Relaxed structures from a DFT study of F at the coincidence interface of Mo(110) with Ru(0001)

They can include metastable forms and reference structures, such as a clean host or a free molecule. Learned potentials proposed many of the starting structures, and made any amorphous part.

A periodic cell (FMo89Ru64), relaxed in r2SCAN with the first 31 atoms held:
154
Lattice="-5.4571 -7.7175 0 11.8238 -2.5725 0 -0.0549 -0.0776 21.9907" pbc="T T T"
Ru -0.762 -8.306 18.39
Ru -5.352 -7.652 18.4
Ru 6.519 -7.525 18.443
Ru 1.784 -7.045 18.424
Ru 4.373 -6.079 18.427
Ru -0.421 -5.485 18.424
Ru 6.842 -4.699 18.4
Ru 9.372 -3.754 18.443
Ru 4.514 -3.25 18.439
Ru -0.374 -2.723 18.427
Ru 2.247 -1.646 18.439
Ru 4.053 -8.742 18.524
Ru -2.884 -6.584 18.488
Ru 9.046 -6.485 18.524
Ru 7.026 -2.016 18.488
Ru 2.083 -4.283 18.559
Mo -3.232 -7.916 20.695
Mo 2.267 -7.928 20.73
Mo 4.991 -7.882 20.741
Mo 7.729 -7.918 20.704
Mo -0.415 -7.815 20.73
Mo 1.317 -5.367 20.724
Mo 6.768 -5.431 20.709
Mo -1.415 -5.324 20.73
Mo 4.039 -5.251 20.724
Mo 9.545 -5.314 20.741
Mo 0.518 -2.761 20.724
Mo 5.887 -2.788 20.695
Mo 11.262 -2.821 20.709
Mo 3.181 -2.73 20.727
Mo 8.598 -2.744 20.704
Mo 1.413 -9.121 0.948
Mo -2.233 -6.543 0.949
Mo 4.137 -9.126 0.958
Mo 6.863 -9.127 0.952
Mo 5.956 -6.552 0.964
Mo 8.68 -6.55 0.958
Mo 0.506 -6.537 0.977
Mo 3.227 -6.537 0.965
Mo -0.401 -3.97 0.965
Mo 2.326 -3.966 0.967
Mo 5.053 -3.969 0.952
Mo 7.77 -3.982 0.952
Mo 10.498 -3.976 0.961
Mo 1.411 -1.394 0.953
Mo 4.144 -1.389 0.95
Mo -3.122 -7.83 3.185
Mo -0.39 -7.829 3.17
Mo 2.339 -7.833 3.179
Mo 5.063 -7.834 3.185
Mo 7.788 -7.835 3.179
Mo -1.308 -5.258 3.183
Mo 1.427 -5.251 3.188
Mo 4.16 -5.259 3.184
Mo 6.879 -5.264 3.177
Mo 9.613 -5.263 3.186
Mo 0.515 -2.68 3.177
Mo 3.244 -2.684 3.183
Mo 5.973 -2.69 3.18
Mo 8.701 -2.692 3.18
Mo 11.43 -2.694 3.179
Mo 1.451 -9.126 5.402
Mo 4.17 -9.12 5.405
Mo 6.894 -9.117 5.411
Mo 5.993 -6.554 5.425
Mo -2.2 -6.545 5.393
Mo 0.544 -6.544 5.387
Mo 3.269 -6.543 5.418
Mo 8.71 -6.545 5.407
Mo -0.378 -3.974 5.422
Mo 2.356 -3.969 5.412
Mo 5.083 -3.978 5.414
Mo 7.804 -3.975 5.408
Mo 10.53 -3.974 5.419
Mo 1.44 -1.397 5.418
Mo 4.173 -1.408 5.394
Mo -0.352 -7.829 7.523
Mo 7.86 -7.862 7.647
Mo -3.096 -7.837 7.63
Mo 2.387 -7.836 7.63
Mo 5.095 -7.838 7.645
Mo 6.912 -5.276 7.645
Mo 9.632 -5.268 7.624
Mo -1.276 -5.249 7.621
Mo 1.466 -5.25 7.63
Mo 0.544 -2.677 7.639
Mo 3.28 -2.673 7.646
Mo 6.007 -2.696 7.642
Mo 8.726 -2.691 7.637
Mo 11.451 -2.686 7.642
Mo 4.187 -5.255 7.652
Mo 0.54 -6.562 9.71
Mo 4.213 -1.257 9.736
Mo 7.808 -3.991 9.845
Mo -0.309 -3.91 9.85
Mo 1.451 -9.156 9.851
Mo 6.986 -9.158 9.85
Mo 4.197 -9.088 9.872
Mo 6.076 -6.663 9.862
Mo 8.796 -6.559 9.882
Mo 3.287 -6.473 9.89
Mo 2.371 -3.964 9.892
Mo 5.064 -3.988 9.896
Mo 10.456 -3.984 9.86
Mo 1.43 -1.421 9.882
F -1.543 -6.881 10.181
Ru 8.034 -7.753 12.029
Ru 1.131 -5.588 12
Ru 8.601 -2.348 12.033
Ru 5.65 -8.876 12.142
Ru 0.762 -8.292 12.116
Ru -3.944 -7.811 12.134
Ru 3.604 -4.58 12.148
Ru -1.26 -4.073 12.14
Ru 6.166 -3.363 12.105
Ru 1.239 -2.919 12.139
Ru 3.707 -1.917 12.057
Ru 3.339 -7.357 12.17
Ru 5.8 -6.001 12.186
Ru 8.363 -4.999 12.157
Ru -0.862 -1.288 12.229
Ru -1.448 -6.759 12.259
Ru -0.757 -8.266 14.206
Ru 6.539 -7.538 14.25
Ru 1.762 -7.065 14.218
Ru -0.464 -5.464 14.219
Ru 6.81 -4.797 14.248
Ru 4.522 -3.246 14.23
Ru 7.013 -2.049 14.235
Ru 2.208 -1.626 14.237
Ru 6.356 -10.258 14.28
Ru 4.053 -8.736 14.281
Ru -3.001 -6.574 14.26
Ru 9.027 -6.462 14.284
Ru 4.26 -6.001 14.264
Ru 2.017 -4.336 14.26
Ru 9.303 -3.717 14.251
Ru -0.289 -2.768 14.274
Ru 5.629 -8.833 16.345
Ru 0.853 -8.357 16.326
Ru -3.839 -7.89 16.309
Ru 8.122 -7.746 16.324
Ru -1.371 -6.78 16.328
Ru 5.899 -6.088 16.339
Ru 1.127 -5.61 16.291
Ru 8.407 -5.013 16.344
Ru 3.612 -4.55 16.33
Ru -1.193 -4.07 16.345
Ru 10.907 -3.844 16.347
Ru 6.104 -3.337 16.293
Ru 1.3 -2.92 16.338
Ru 8.594 -2.295 16.319
Ru 3.799 -1.834 16.298
Ru 3.351 -7.287 16.352

A periodic cell (FMo89Ru64), relaxed in r2SCAN with the first 31 atoms held:
154
Lattice="-5.4571 -7.7175 0 11.8238 -2.5725 0 -0.0549 -0.0776 21.9907" pbc="T T T"
Ru -0.762 -8.306 18.39
Ru -5.352 -7.652 18.4
Ru 6.519 -7.525 18.443
Ru 1.784 -7.045 18.424
Ru 4.373 -6.079 18.427
Ru -0.421 -5.485 18.424
Ru 6.842 -4.699 18.4
Ru 9.372 -3.754 18.443
Ru 4.514 -3.25 18.439
Ru -0.374 -2.723 18.427
Ru 2.247 -1.646 18.439
Ru 4.053 -8.742 18.524
Ru -2.884 -6.584 18.488
Ru 9.046 -6.485 18.524
Ru 7.026 -2.016 18.488
Ru 2.083 -4.283 18.559
Mo -3.232 -7.916 20.695
Mo 2.267 -7.928 20.73
Mo 4.991 -7.882 20.741
Mo 7.729 -7.918 20.704
Mo -0.415 -7.815 20.73
Mo 1.317 -5.367 20.724
Mo 6.768 -5.431 20.709
Mo -1.415 -5.324 20.73
Mo 4.039 -5.251 20.724
Mo 9.545 -5.314 20.741
Mo 0.518 -2.761 20.724
Mo 5.887 -2.788 20.695
Mo 11.262 -2.821 20.709
Mo 3.181 -2.73 20.727
Mo 8.598 -2.744 20.704
Mo 1.38 -9.117 0.95
Mo -2.263 -6.541 0.948
Mo 4.104 -9.122 0.955
Mo 6.832 -9.126 0.952
Mo 0.473 -6.534 0.979
Mo 3.194 -6.533 0.964
Mo 5.925 -6.548 0.962
Mo 8.65 -6.546 0.958
Mo -0.43 -3.97 0.962
Mo 2.291 -3.96 0.97
Mo 5.021 -3.966 0.954
Mo 7.736 -3.975 0.951
Mo 10.468 -3.975 0.965
Mo 1.379 -1.39 0.954
Mo 4.114 -1.386 0.951
Mo -3.179 -7.831 3.183
Mo -0.453 -7.822 3.182
Mo 2.273 -7.827 3.181
Mo 4.999 -7.828 3.176
Mo 7.73 -7.835 3.181
Mo -1.368 -5.251 3.185
Mo 1.364 -5.25 3.189
Mo 6.823 -5.258 3.177
Mo 9.554 -5.259 3.178
Mo 4.095 -5.249 3.181
Mo 0.455 -2.677 3.188
Mo 3.186 -2.677 3.185
Mo 5.906 -2.678 3.185
Mo 8.637 -2.691 3.181
Mo 11.367 -2.686 3.178
Mo 1.344 -9.113 5.412
Mo 4.07 -9.114 5.387
Mo 6.811 -9.118 5.398
Mo -2.284 -6.545 5.407
Mo 0.44 -6.537 5.41
Mo 3.161 -6.53 5.41
Mo 5.894 -6.535 5.391
Mo 8.625 -6.543 5.411
Mo -0.46 -3.967 5.422
Mo 2.265 -3.963 5.418
Mo 4.987 -3.965 5.415
Mo 7.71 -3.969 5.406
Mo 10.445 -3.967 5.421
Mo 1.354 -1.393 5.412
Mo 4.075 -1.387 5.431
Mo 4.965 -7.827 7.534
Mo -0.489 -7.817 7.632
Mo 2.238 -7.821 7.63
Mo 7.72 -7.824 7.602
Mo -1.393 -5.253 7.64
Mo 6.791 -5.27 7.64
Mo 9.525 -5.264 7.618
Mo 1.341 -5.24 7.639
Mo 0.432 -2.675 7.644
Mo 8.605 -2.685 7.63
Mo 11.337 -2.685 7.63
Mo -3.244 -7.81 7.658
Mo 4.066 -5.245 7.653
Mo 3.157 -2.666 7.658
Mo 5.882 -2.683 7.652
Mo 4.041 -9.107 9.756
Mo 5.953 -6.718 9.751
Mo 0.394 -6.568 9.826
Mo 10.324 -4.026 9.834
Mo 1.344 -9.181 9.873
Mo -2.457 -6.531 9.901
Mo 3.173 -6.498 9.851
Mo 8.671 -6.526 9.873
Mo -0.418 -3.958 9.874
Mo 2.239 -3.958 9.893
Mo 4.958 -3.965 9.896
Mo 7.656 -4.002 9.855
Mo 1.277 -1.39 9.88
Mo 4.077 -1.275 9.86
F 6.103 -8.797 10.194
Ru 1.195 -5.616 12.032
Ru 8.66 -2.366 12.009
Ru 0.838 -8.296 12.145
Ru -3.814 -7.904 12.104
Ru 8.166 -7.742 12.11
Ru -1.273 -6.812 12.118
Ru 5.903 -5.99 12.085
Ru 3.661 -4.595 12.125
Ru 6.206 -3.364 12.117
Ru 1.302 -2.903 12.138
Ru 3.429 -7.347 12.154
Ru 8.429 -5.008 12.162
Ru -1.213 -4.082 12.186
Ru 3.806 -1.943 12.171
Ru -0.763 -1.304 12.169
Ru 5.737 -8.917 12.263
Ru -0.709 -8.265 14.225
Ru 6.59 -7.537 14.239
Ru 1.837 -7.076 14.225
Ru 4.334 -6.003 14.232
Ru -0.422 -5.493 14.231
Ru 6.853 -4.814 14.248
Ru 9.356 -3.72 14.242
Ru 7.075 -2.068 14.238
Ru 4.084 -8.75 14.258
Ru -5.401 -7.73 14.264
Ru -2.914 -6.6 14.253
Ru 2.066 -4.338 14.265
Ru -2.761 -3.907 14.289
Ru 4.572 -3.29 14.26
Ru -0.245 -2.773 14.263
Ru 2.245 -1.633 14.253
Ru 5.666 -8.845 16.339
Ru 0.887 -8.362 16.329
Ru -3.813 -7.89 16.309
Ru 8.153 -7.759 16.325
Ru 3.386 -7.29 16.344
Ru -1.344 -6.788 16.325
Ru 5.924 -6.092 16.332
Ru 1.161 -5.619 16.292
Ru 8.43 -5.015 16.34
Ru 3.639 -4.568 16.335
Ru 6.138 -3.344 16.301
Ru 1.323 -2.927 16.34
Ru 8.631 -2.299 16.318
Ru 3.827 -1.847 16.308
Ru -0.892 -1.278 16.331
Ru -1.164 -4.077 16.352

A slab (FMo90Ru64), relaxed in r2SCAN with the first 31 atoms held:
155
Lattice="-5.4571 -7.7175 0 11.8238 -2.5725 0 0 0 32.57" pbc="T T F"
Ru -0.761 -8.306 12.695
Ru -5.352 -7.652 12.705
Ru 6.519 -7.525 12.748
Ru 1.785 -7.045 12.729
Ru 4.373 -6.079 12.733
Ru -0.421 -5.485 12.729
Ru 6.843 -4.699 12.705
Ru 9.372 -3.754 12.748
Ru 4.515 -3.25 12.744
Ru -0.373 -2.723 12.733
Ru 2.247 -1.647 12.744
Ru 4.053 -8.742 12.829
Ru -2.884 -6.584 12.793
Ru 9.047 -6.485 12.829
Ru 7.027 -2.016 12.793
Ru 2.083 -4.283 12.865
Mo -3.232 -7.916 15
Mo 2.268 -7.928 15.035
Mo 4.991 -7.882 15.046
Mo 7.729 -7.918 15.009
Mo -0.414 -7.815 15.035
Mo 1.317 -5.367 15.029
Mo 6.769 -5.432 15.014
Mo -1.415 -5.324 15.035
Mo 4.04 -5.251 15.029
Mo 9.545 -5.314 15.046
Mo 0.519 -2.761 15.029
Mo 5.887 -2.788 15
Mo 11.263 -2.821 15.014
Mo 3.182 -2.73 15.032
Mo 8.598 -2.745 15.009
Ru 5.663 -8.872 6.51
Ru 0.883 -8.382 6.509
Ru -3.888 -7.896 6.503
Ru 8.157 -7.74 6.5
Ru 3.387 -7.262 6.51
Ru -1.379 -6.783 6.509
Ru 5.892 -6.131 6.517
Ru 1.119 -5.647 6.506
Ru 8.392 -5.01 6.511
Ru 3.621 -4.539 6.5
Ru -1.158 -4.049 6.509
Ru 10.896 -3.881 6.516
Ru 6.125 -3.402 6.502
Ru 1.332 -2.921 6.5
Ru 8.626 -2.281 6.501
Ru 3.841 -1.798 6.5
Ru 4.069 -8.708 8.543
Ru -0.704 -8.227 8.517
Ru 6.581 -7.569 8.536
Ru 1.802 -7.082 8.523
Ru -2.963 -6.595 8.529
Ru 4.302 -5.974 8.529
Ru -0.46 -5.483 8.523
Ru 6.815 -4.826 8.519
Ru 2.04 -4.348 8.53
Ru -2.748 -3.888 8.543
Ru 9.312 -3.712 8.535
Ru 4.53 -3.246 8.519
Ru -0.248 -2.757 8.528
Ru 11.819 -2.577 8.518
Ru 7.045 -2.096 8.53
Ru 2.246 -1.632 8.518
Ru 5.651 -8.851 10.637
Ru 0.877 -8.367 10.634
Ru -3.839 -7.895 10.604
Ru 8.15 -7.749 10.628
Ru 3.374 -7.274 10.642
Ru -1.365 -6.782 10.634
Ru 5.91 -6.1 10.632
Ru 1.142 -5.616 10.607
Ru 8.411 -5.015 10.636
Ru 3.626 -4.55 10.639
Ru -1.166 -4.063 10.641
Ru 6.11 -3.355 10.604
Ru 1.317 -2.92 10.638
Ru 8.619 -2.291 10.628
Ru 3.819 -1.828 10.597
Ru -0.905 -1.281 10.631
Mo 6.792 -9.204 17.245
Mo -2.303 -6.62 17.244
Mo 7.701 -4.057 17.246
Mo 4.982 -4.046 17.246
Mo 1.341 -1.471 17.249
Mo 4.075 -1.466 17.245
Mo 6.798 -1.479 17.244
Mo 4.067 -9.201 17.253
Mo 0.434 -6.616 17.275
Mo 3.156 -6.614 17.257
Mo 5.887 -6.627 17.257
Mo 8.611 -6.625 17.253
Mo 10.432 -4.053 17.255
Mo -0.472 -4.048 17.259
Mo 2.252 -4.042 17.262
Mo -3.209 -7.909 19.475
Mo -0.48 -7.904 19.469
Mo 2.253 -7.912 19.472
Mo 4.977 -7.908 19.472
Mo 7.706 -7.912 19.471
Mo -1.393 -5.332 19.474
Mo 1.339 -5.335 19.481
Mo 4.069 -5.332 19.471
Mo 6.795 -5.34 19.466
Mo 9.527 -5.334 19.477
Mo 0.432 -2.76 19.474
Mo 3.16 -2.759 19.474
Mo 5.888 -2.763 19.472
Mo 8.614 -2.766 19.47
Mo 11.342 -2.768 19.469
Mo 1.334 -9.192 21.694
Mo 4.073 -9.196 21.7
Mo 6.797 -9.193 21.699
Mo -2.302 -6.621 21.703
Mo 0.429 -6.622 21.701
Mo 3.158 -6.622 21.703
Mo 5.889 -6.624 21.695
Mo 8.615 -6.62 21.699
Mo 7.709 -4.051 21.701
Mo 10.442 -4.055 21.709
Mo -0.48 -4.049 21.713
Mo 2.247 -4.048 21.707
Mo 4.981 -4.049 21.699
Mo 1.336 -1.474 21.709
Mo 4.068 -1.476 21.704
Mo -3.198 -7.91 23.945
Mo -0.48 -7.909 23.942
Mo 2.25 -7.911 23.941
Mo 4.975 -7.91 23.936
Mo 7.705 -7.906 23.948
Mo -1.383 -5.344 23.945
Mo 1.34 -5.337 23.947
Mo 4.073 -5.338 23.934
Mo 6.795 -5.331 23.937
Mo 3.163 -2.762 23.942
Mo 5.89 -2.76 23.944
Mo 8.612 -2.761 23.919
Mo 9.534 -5.339 23.966
Mo 0.436 -2.768 23.975
Mo 11.35 -2.769 23.966
Mo 4.078 -9.207 26.07
Mo 6.803 -9.177 26.054
Mo -2.295 -6.623 26.065
Mo 0.418 -6.6 26.07
Mo 3.169 -6.626 26.069
Mo 5.875 -6.613 26.07
Mo 8.6 -6.63 26.053
Mo -0.443 -4.095 26.114
Mo 2.324 -4.108 26.064
Mo 4.987 -4.053 26.069
Mo 7.721 -4.049 26.071
Mo 10.361 -3.993 26.094
Mo 1.391 -1.499 26.111
Mo 4.043 -1.473 26.069
Mo 6.818 -1.495 26.058
F -0.197 -2.322 27.55

A slab (FMo90Ru64), relaxed in r2SCAN with the first 31 atoms held:
155
Lattice="-5.4571 -7.7175 0 11.8238 -2.5725 0 0 0 32.57" pbc="T T F"
Ru -0.761 -8.306 12.695
Ru -5.352 -7.652 12.705
Ru 6.519 -7.525 12.748
Ru 1.785 -7.045 12.729
Ru 4.373 -6.079 12.733
Ru -0.421 -5.485 12.729
Ru 6.843 -4.699 12.705
Ru 9.372 -3.754 12.748
Ru 4.515 -3.25 12.744
Ru -0.373 -2.723 12.733
Ru 2.247 -1.647 12.744
Ru 4.053 -8.742 12.829
Ru -2.884 -6.584 12.793
Ru 9.047 -6.485 12.829
Ru 7.027 -2.016 12.793
Ru 2.083 -4.283 12.865
Mo -3.232 -7.916 15
Mo 2.268 -7.928 15.035
Mo 4.991 -7.882 15.046
Mo 7.729 -7.918 15.009
Mo -0.414 -7.815 15.035
Mo 1.317 -5.367 15.029
Mo 6.769 -5.432 15.014
Mo -1.415 -5.324 15.035
Mo 4.04 -5.251 15.029
Mo 9.545 -5.314 15.046
Mo 0.519 -2.761 15.029
Mo 5.887 -2.788 15
Mo 11.263 -2.821 15.014
Mo 3.182 -2.73 15.032
Mo 8.598 -2.745 15.009
Ru 5.664 -8.871 6.51
Ru 0.884 -8.381 6.509
Ru -3.887 -7.895 6.503
Ru 8.158 -7.739 6.5
Ru 3.388 -7.261 6.51
Ru -1.378 -6.781 6.509
Ru 5.893 -6.13 6.516
Ru 1.12 -5.646 6.505
Ru 8.392 -5.008 6.511
Ru 3.622 -4.538 6.5
Ru -1.157 -4.049 6.509
Ru 10.897 -3.879 6.516
Ru 6.126 -3.401 6.502
Ru 1.333 -2.92 6.499
Ru 8.627 -2.28 6.5
Ru 3.842 -1.797 6.5
Ru 4.07 -8.707 8.543
Ru -0.704 -8.226 8.516
Ru 6.582 -7.568 8.535
Ru 1.803 -7.082 8.523
Ru -2.962 -6.594 8.528
Ru 4.302 -5.973 8.528
Ru -0.46 -5.482 8.523
Ru 6.816 -4.826 8.518
Ru 2.041 -4.347 8.53
Ru -2.747 -3.887 8.543
Ru 9.313 -3.711 8.535
Ru 4.531 -3.246 8.518
Ru -0.248 -2.756 8.527
Ru 11.82 -2.576 8.518
Ru 7.046 -2.095 8.529
Ru 2.247 -1.631 8.517
Ru 5.652 -8.851 10.636
Ru 0.877 -8.367 10.633
Ru -3.838 -7.895 10.604
Ru 8.15 -7.749 10.628
Ru 3.374 -7.273 10.642
Ru -1.364 -6.781 10.633
Ru 5.911 -6.1 10.631
Ru 1.143 -5.615 10.607
Ru 8.412 -5.014 10.636
Ru 3.627 -4.55 10.638
Ru -1.166 -4.062 10.641
Ru 6.111 -3.354 10.603
Ru 1.318 -2.919 10.638
Ru 8.619 -2.291 10.628
Ru 3.819 -1.828 10.597
Ru -0.904 -1.281 10.631
Mo 1.341 -9.195 17.243
Mo 6.792 -9.202 17.246
Mo -2.303 -6.621 17.243
Mo 7.7 -4.056 17.245
Mo 4.982 -4.045 17.246
Mo 1.34 -1.47 17.248
Mo 4.075 -1.465 17.246
Mo 4.067 -9.2 17.254
Mo 0.432 -6.616 17.276
Mo 3.157 -6.614 17.258
Mo 5.887 -6.626 17.256
Mo 8.612 -6.625 17.255
Mo 10.431 -4.052 17.255
Mo -0.473 -4.048 17.258
Mo 2.252 -4.042 17.262
Mo -3.209 -7.904 19.476
Mo -0.48 -7.903 19.47
Mo 2.252 -7.911 19.473
Mo 4.978 -7.909 19.476
Mo 7.705 -7.914 19.472
Mo -1.394 -5.331 19.478
Mo 1.339 -5.334 19.478
Mo 4.068 -5.332 19.47
Mo 6.794 -5.341 19.468
Mo 9.524 -5.336 19.473
Mo 0.433 -2.758 19.471
Mo 3.161 -2.756 19.472
Mo 5.887 -2.762 19.473
Mo 8.612 -2.765 19.469
Mo 11.34 -2.767 19.473
Mo 1.338 -9.194 21.699
Mo 4.068 -9.194 21.702
Mo 6.802 -9.193 21.712
Mo -2.305 -6.622 21.71
Mo 0.429 -6.62 21.702
Mo 3.156 -6.62 21.704
Mo 5.888 -6.622 21.7
Mo 8.615 -6.619 21.706
Mo -0.485 -4.048 21.703
Mo 2.245 -4.048 21.701
Mo 4.979 -4.048 21.693
Mo 7.71 -4.048 21.701
Mo 10.439 -4.049 21.699
Mo 1.336 -1.474 21.704
Mo 4.064 -1.474 21.705
Mo -0.484 -7.902 23.937
Mo 2.248 -7.907 23.948
Mo 4.98 -7.914 23.936
Mo 1.339 -5.336 23.945
Mo 4.066 -5.335 23.935
Mo 6.789 -5.328 23.932
Mo 3.165 -2.768 23.929
Mo 5.888 -2.76 23.935
Mo 8.614 -2.758 23.943
Mo -3.212 -7.898 23.971
Mo 7.709 -7.914 23.968
Mo -1.382 -5.339 23.953
Mo 9.521 -5.332 23.954
Mo 0.432 -2.765 23.955
Mo 11.336 -2.756 23.955
Mo 8.627 -6.558 26.039
Mo 1.33 -1.54 26.038
Mo 1.332 -9.189 26.061
Mo 4.101 -9.193 26.082
Mo 6.761 -9.123 26.143
Mo -2.267 -6.687 26.143
Mo 0.397 -6.618 26.082
Mo 3.165 -6.624 26.06
Mo 5.881 -6.611 26.057
Mo -0.484 -4.062 26.066
Mo 2.256 -4.07 26.069
Mo 4.975 -4.047 26.064
Mo 7.696 -4.027 26.067
Mo 10.436 -4.033 26.066
Mo 4.075 -1.486 26.056
F -3.667 -6.634 27.743

A slab (FMo90Ru64), relaxed in r2SCAN with the first 31 atoms held:
155
Lattice="-5.4571 -7.7175 0 11.8238 -2.5725 0 0 0 32.57" pbc="T T F"
Ru -0.761 -8.306 12.695
Ru -5.352 -7.652 12.705
Ru 6.519 -7.525 12.748
Ru 1.785 -7.045 12.729
Ru 4.373 -6.079 12.733
Ru -0.421 -5.485 12.729
Ru 6.843 -4.699 12.705
Ru 9.372 -3.754 12.748
Ru 4.515 -3.25 12.744
Ru -0.373 -2.723 12.733
Ru 2.247 -1.647 12.744
Ru 4.053 -8.742 12.829
Ru -2.884 -6.584 12.793
Ru 9.047 -6.485 12.829
Ru 7.027 -2.016 12.793
Ru 2.083 -4.283 12.865
Mo -3.232 -7.916 15
Mo 2.268 -7.928 15.035
Mo 4.991 -7.882 15.046
Mo 7.729 -7.918 15.009
Mo -0.414 -7.815 15.035
Mo 1.317 -5.367 15.029
Mo 6.769 -5.432 15.014
Mo -1.415 -5.324 15.035
Mo 4.04 -5.251 15.029
Mo 9.545 -5.314 15.046
Mo 0.519 -2.761 15.029
Mo 5.887 -2.788 15
Mo 11.263 -2.821 15.014
Mo 3.182 -2.73 15.032
Mo 8.598 -2.745 15.009
F -2.066 -5.314 4.867
Ru 5.654 -8.891 6.507
Ru 0.913 -8.389 6.506
Ru -3.909 -7.93 6.513
Ru 3.383 -7.264 6.513
Ru -1.397 -6.749 6.51
Ru 5.881 -6.107 6.514
Ru 1.165 -5.656 6.513
Ru -3.628 -5.173 6.498
Ru 8.365 -4.972 6.516
Ru 3.635 -4.537 6.5
Ru -1.17 -4.081 6.512
Ru 10.897 -3.866 6.514
Ru 6.129 -3.406 6.507
Ru 1.347 -2.915 6.497
Ru 8.623 -2.268 6.499
Ru 3.828 -1.82 6.495
Ru 4.079 -8.708 8.545
Ru -0.703 -8.232 8.495
Ru 6.576 -7.57 8.515
Ru 1.804 -7.085 8.525
Ru -2.97 -6.602 8.54
Ru 9.071 -6.449 8.549
Ru 4.308 -5.973 8.532
Ru -0.444 -5.487 8.531
Ru 6.814 -4.826 8.521
Ru 2.043 -4.349 8.531
Ru 9.312 -3.711 8.536
Ru 4.529 -3.24 8.521
Ru -0.246 -2.754 8.513
Ru 11.814 -2.577 8.517
Ru 7.047 -2.09 8.533
Ru 2.249 -1.639 8.517
Ru 5.66 -8.85 10.639
Ru 0.872 -8.364 10.635
Ru -3.841 -7.899 10.603
Ru 8.146 -7.748 10.621
Ru 3.375 -7.274 10.644
Ru -1.361 -6.786 10.627
Ru 5.916 -6.104 10.633
Ru 1.144 -5.617 10.609
Ru 8.412 -5.014 10.637
Ru 3.628 -4.55 10.642
Ru -1.162 -4.061 10.633
Ru 6.111 -3.354 10.606
Ru 1.316 -2.922 10.64
Ru 8.621 -2.291 10.632
Ru 3.82 -1.823 10.599
Ru -0.904 -1.283 10.634
Mo 6.793 -9.204 17.245
Mo -2.302 -6.62 17.243
Mo 7.7 -4.057 17.245
Mo 4.983 -4.046 17.247
Mo 1.342 -1.47 17.247
Mo 4.076 -1.466 17.245
Mo 6.799 -1.479 17.244
Mo 4.067 -9.2 17.253
Mo 0.434 -6.617 17.275
Mo 3.157 -6.614 17.258
Mo 5.887 -6.627 17.256
Mo 8.611 -6.626 17.254
Mo 10.432 -4.053 17.255
Mo -0.471 -4.048 17.259
Mo 2.253 -4.042 17.262
Mo -3.207 -7.908 19.474
Mo -0.477 -7.905 19.468
Mo 2.254 -7.912 19.474
Mo 4.979 -7.908 19.474
Mo 7.707 -7.912 19.471
Mo -1.392 -5.334 19.473
Mo 1.341 -5.336 19.479
Mo 4.071 -5.333 19.471
Mo 6.795 -5.34 19.468
Mo 9.527 -5.335 19.474
Mo 0.433 -2.761 19.472
Mo 3.163 -2.759 19.472
Mo 5.889 -2.764 19.474
Mo 8.614 -2.765 19.47
Mo 11.342 -2.767 19.468
Mo 4.071 -9.195 21.703
Mo 6.798 -9.194 21.703
Mo -2.296 -6.624 21.701
Mo 0.431 -6.622 21.702
Mo 3.16 -6.623 21.706
Mo 5.888 -6.622 21.701
Mo 8.616 -6.622 21.703
Mo 4.982 -4.05 21.701
Mo 10.437 -4.051 21.701
Mo -0.478 -4.05 21.705
Mo 2.251 -4.05 21.703
Mo 7.709 -4.05 21.703
Mo 1.34 -1.475 21.701
Mo 4.07 -1.478 21.706
Mo 6.796 -1.478 21.7
Mo -3.206 -7.908 23.946
Mo -0.478 -7.91 23.946
Mo 2.251 -7.909 23.946
Mo 4.98 -7.911 23.946
Mo 7.708 -7.909 23.944
Mo -1.387 -5.337 23.946
Mo 1.342 -5.335 23.947
Mo 4.07 -5.337 23.946
Mo 6.799 -5.336 23.946
Mo 9.527 -5.337 23.946
Mo 0.432 -2.764 23.947
Mo 3.161 -2.764 23.944
Mo 5.89 -2.764 23.946
Mo 8.617 -2.764 23.944
Mo 11.347 -2.763 23.947
Mo 1.342 -9.195 26.067
Mo 4.072 -9.194 26.069
Mo 6.798 -9.195 26.068
Mo -2.297 -6.622 26.067
Mo 0.433 -6.623 26.069
Mo 3.161 -6.622 26.066
Mo 5.891 -6.623 26.068
Mo 8.619 -6.622 26.069
Mo 2.25 -4.052 26.07
Mo 7.709 -4.051 26.068
Mo -0.477 -4.05 26.067
Mo 4.979 -4.05 26.067
Mo 10.436 -4.049 26.068
Mo 1.343 -1.479 26.067
Mo 4.071 -1.477 26.067
